Relaxed structures from a DFT study of one Sr atom on free-standing graphene with a divacancy rebuilt as three pentagons and three heptagons

They can include metastable forms and reference structures, such as a clean host or a free molecule. Learned potentials proposed many of the starting structures, and made any amorphous part.

A slab (C70Sr), relaxed in r2SCAN+rVV10:
71
Lattice="14.7285 0 0 -7.3642 12.7552 0 0 0 14" pbc="T T F"
C 7.182 10.053 5.95
C -0.018 0.029 5.958
C 1.49 0.017 5.987
C 3.753 0.705 6.023
C 6.211 0.712 6.036
C 8.702 0.711 6.038
C 11.244 0.72 6.03
C 2.436 1.218 6.022
C -0.748 1.293 6.017
C 4.97 1.413 6.036
C 7.444 1.415 6.039
C 9.949 1.417 6.035
C 12.464 1.5 6.027
C -0.169 2.711 6.024
C 2.367 2.663 6.029
C 4.908 2.81 6.038
C 7.388 2.835 6.04
C 9.845 2.847 6.036
C 12.249 2.897 6.031
C 1.116 3.377 6.025
C 3.617 3.433 6.034
C 6.14 3.529 6.038
C -1.271 3.595 6.029
C 8.606 3.554 6.038
C 11.029 3.596 6.035
C 1.16 4.847 6.028
C 3.626 4.866 6.032
C 6.122 4.943 6.033
C -1.266 5.001 6.03
C 8.582 4.981 6.033
C 11.011 5.024 6.032
C 2.396 5.574 6.03
C 4.864 5.604 6.031
C -2.494 5.73 6.03
C -0.026 5.651 6.028
C 7.348 5.676 6.028
C 9.783 5.738 6.029
C 2.414 7.014 6.031
C 4.867 7.024 6.025
C -0.018 7.078 6.029
C 7.338 7.102 6.015
C -2.498 7.151 6.025
C 9.763 7.178 6.02
C 3.641 7.731 6.029
C -1.242 7.813 6.026
C 1.214 7.774 6.031
C 6.094 7.752 6.012
C -3.736 7.889 6.019
C 8.524 7.901 6.012
C -1.227 9.229 6.024
C 1.236 9.202 6.033
C 3.654 9.156 6.03
C 6.08 9.158 5.998
C -3.742 9.322 6.011
C 8.483 9.374 5.976
C 0.02 9.924 6.03
C 2.475 9.909 6.035
C 4.875 9.856 6.018
C -2.457 9.951 6.015
C -4.998 10.094 5.976
C 0.077 11.344 6.033
C 2.581 11.338 6.035
C 5.091 11.253 6.02
C -2.399 11.353 6.016
C 6.601 11.472 5.986
C -4.936 11.562 5.951
C 1.335 12.047 6.036
C 3.873 12.036 6.031
C -3.61 12.068 6.003
C -1.155 12.052 6.03
Sr -6.468 11.204 8.05

A slab (C70Sr), relaxed in r2SCAN+rVV10:
71
Lattice="14.7285 0 0 -7.3642 12.7552 0 0 0 14" pbc="T T F"
C -0.193 2.683 5.947
C 3.743 0.668 6.015
C 6.198 0.684 6.046
C 8.687 0.689 6.049
C 11.226 0.699 6.037
C 2.418 1.176 5.957
C 13.955 1.262 5.988
C 4.954 1.383 6.029
C 7.43 1.392 6.048
C 9.933 1.397 6.045
C 12.443 1.482 6.025
C 2.356 2.641 5.976
C 4.896 2.785 6.023
C 7.373 2.812 6.043
C 9.828 2.826 6.044
C 12.229 2.879 6.022
C 1.107 3.362 5.971
C 3.61 3.414 6.013
C 6.126 3.507 6.033
C 8.589 3.534 6.044
C -1.296 3.577 5.997
C 11.007 3.579 6.035
C 1.149 4.835 6.004
C 3.617 4.847 6.016
C 6.111 4.922 6.03
C -1.282 4.983 6.008
C 8.567 4.962 6.038
C 10.994 5.004 6.032
C -0.038 5.634 6.007
C 2.386 5.557 6.012
C 4.854 5.585 6.023
C -2.509 5.711 6.023
C 7.334 5.657 6.033
C 9.767 5.721 6.035
C 2.407 6.998 6.02
C 4.859 7.005 6.024
C -2.512 7.132 6.03
C -0.028 7.06 6.02
C 7.327 7.084 6.029
C 9.749 7.161 6.033
C 3.634 7.712 6.024
C 6.086 7.734 6.026
C -1.254 7.792 6.03
C 1.205 7.755 6.024
C -3.75 7.869 6.035
C 8.513 7.888 6.03
C 3.652 9.139 6.028
C 6.081 9.14 6.025
C -1.237 9.207 6.041
C 1.23 9.182 6.034
C -3.76 9.302 6.04
C 8.469 9.358 6.028
C 4.873 9.838 6.027
C -2.469 9.926 6.046
C 0.011 9.901 6.042
C 2.469 9.889 6.034
C 7.183 10.025 6.024
C -5.01 10.072 6.035
C 5.088 11.234 6.026
C -2.407 11.323 6.048
C 0.068 11.32 6.049
C 2.573 11.318 6.038
C 6.604 11.442 6.018
C -4.941 11.519 6.03
C -3.624 12.031 6.036
C -1.165 12.025 6.05
C 1.325 12.025 6.047
C 3.867 12.015 6.033
C -5.887 12.718 5.992
C 7.335 12.707 5.959
Sr 0.876 1.532 8.053

A slab (C70Sr), relaxed in r2SCAN+rVV10:
71
Lattice="14.7285 0 0 -7.3642 12.7552 0 0 0 14" pbc="T T F"
C 6.094 9.163 5.844
C 4.884 9.862 5.846
C 6.101 7.749 5.932
C 3.656 9.16 5.934
C 7.2 10.065 5.867
C 5.112 11.271 5.871
C 6.622 11.474 5.895
C 0.021 0.041 5.974
C 1.49 0.014 6.011
C 3.749 0.706 6.033
C 6.211 0.716 6.037
C 8.704 0.718 6.03
C 11.248 0.73 6.011
C 2.432 1.217 6.025
C -0.737 1.3 6.012
C 4.966 1.414 6.035
C 7.444 1.421 6.035
C 9.951 1.425 6.03
C 12.479 1.505 6.015
C -0.166 2.717 6.027
C 2.366 2.664 6.021
C 4.908 2.812 6.026
C 7.389 2.839 6.033
C 9.848 2.853 6.038
C 12.256 2.903 6.034
C 1.119 3.384 6.022
C 3.616 3.436 6.019
C 6.141 3.532 6.025
C -1.267 3.603 6.035
C 8.609 3.559 6.036
C 11.034 3.601 6.039
C 1.163 4.853 6.02
C 3.627 4.869 6.006
C 6.125 4.947 6.008
C -1.263 5.01 6.037
C 8.586 4.986 6.03
C 11.015 5.029 6.041
C 2.399 5.578 6.007
C 4.867 5.606 5.993
C -2.49 5.739 6.04
C -0.023 5.659 6.028
C 7.351 5.68 6.011
C 9.787 5.744 6.034
C 2.417 7.02 5.994
C 4.872 7.025 5.957
C -0.016 7.086 6.027
C 7.344 7.105 5.981
C -2.496 7.16 6.037
C 9.767 7.187 6.024
C 3.644 7.734 5.958
C -1.24 7.821 6.035
C 1.217 7.781 6.01
C -3.735 7.9 6.031
C 8.532 7.915 5.994
C -1.226 9.238 6.036
C 1.239 9.209 6.012
C -3.746 9.333 6.029
C 8.498 9.383 5.973
C 0.02 9.931 6.03
C 2.477 9.915 5.983
C -2.457 9.958 6.037
C -4.997 10.109 6.01
C 2.584 11.349 5.995
C -2.403 11.359 6.037
C 0.076 11.351 6.033
C -4.941 11.563 6.014
C -3.618 12.068 6.032
C -1.156 12.056 6.038
C 1.336 12.055 6.024
C 3.872 12.053 5.975
Sr 6.031 10.431 8.156
